Relaxed crystal structures

ZrMn6GaSn5 (P-6m2), relaxed in r2SCAN:
{"group": "P-6m2", "cell": {"a": 5.506, "c": 8.987}, "sites": [["Zr", "1a", 0, 0, 0], ["Mn", "6n", 0.4966, 0.5034, 0.2395], ["Ga", "1c", "1/3", "2/3", 0], ["Sn", "1d", "1/3", "2/3", 0.5], ["Sn", "1e", "2/3", "1/3", 0], ["Sn", "1f", "2/3", "1/3", 0.5], ["Sn", "2g", 0, 0, 0.3302]]}

ZrMn6GaGe5 (P-6m2), relaxed in r2SCAN:
{"group": "P-6m2", "cell": {"a": 5.114, "c": 8.154}, "sites": [["Zr", "1a", 0, 0, 0], ["Mn", "6n", 0.5002, 0.4998, 0.2515], ["Ga", "1c", "1/3", "2/3", 0], ["Ge", "1d", "1/3", "2/3", 0.5], ["Ge", "1e", "2/3", "1/3", 0], ["Ge", "1f", "2/3", "1/3", 0.5], ["Ge", "2g", 0, 0, 0.3384]]}

ScMn6GaSn5 (P-6m2), relaxed in r2SCAN:
{"group": "P-6m2", "cell": {"a": 5.544, "c": 8.899}, "sites": [["Sc", "1a", 0, 0, 0], ["Mn", "6n", 0.4976, 0.5024, 0.2406], ["Ga", "1c", "1/3", "2/3", 0], ["Sn", "1d", "1/3", "2/3", 0.5], ["Sn", "1e", "2/3", "1/3", 0], ["Sn", "1f", "2/3", "1/3", 0.5], ["Sn", "2g", 0, 0, 0.3311]]}

ZrMn6GaSi5 (P-6m2), relaxed in r2SCAN:
{"group": "P-6m2", "cell": {"a": 5.008, "c": 7.929}, "sites": [["Zr", "1a", 0, 0, 0], ["Mn", "6n", 0.5011, 0.4989, 0.2547], ["Ga", "1c", "1/3", "2/3", 0], ["Si", "1d", "1/3", "2/3", 0.5], ["Si", "1e", "2/3", "1/3", 0], ["Si", "1f", "2/3", "1/3", 0.5], ["Si", "2g", 0, 0, 0.345]]}
